Relaxed structures from a DFT study of the aqueous cleavage of the Si-Cl bond of SiH3-Cl by OH⁻; 3 further explicit waters

They can include metastable forms and fragments. Learned potentials proposed many of the starting structures.

The reactants' complex (1 Cl, 10 H, 4 O and 1 Si atoms, charge -1, singlet), relaxed in B3LYP-D4 in a continuum of water:
16
pbc="F F F"
Si -1.068 1.119 1.61
Cl -2.826 0.517 0.641
O 0.936 -0.806 -1.165
O 2.539 0.061 0.7
O -0.838 -2.448 -0.188
O -0.314 1.156 -2.351
H -1.477 1.939 2.77
H -0.36 -0.103 2.036
H -0.282 1.909 0.644
H 1.459 -1.279 -1.829
H 2.204 -0.323 1.523
H 1.914 -0.291 -0.024
H -1.663 -1.942 -0.165
H -0.15 -1.806 -0.58
H -0.257 1.9 -1.735
H 0.183 0.397 -1.887

The products' complex (1 Cl, 10 H, 4 O and 1 Si atoms, charge -1, singlet), relaxed in B3LYP-D4 in a continuum of water:
16
pbc="F F F"
Si 1.403 0.356 2.063
Cl -1.848 -0.33 -2.732
O 0.96 1.062 -2.018
O 0.018 -2.226 -0.923
O 0.578 0.098 0.651
O -1.961 0.7 0.214
H 0.789 -0.397 3.186
H 1.422 1.799 2.414
H 2.785 -0.123 1.833
H 0.988 0.783 -1.081
H 0.33 -1.526 -0.316
H -0.576 -1.74 -1.534
H -2.03 0.375 -0.719
H 0.115 0.677 -2.337
H -0.392 0.344 0.581
H -2.579 0.148 0.718
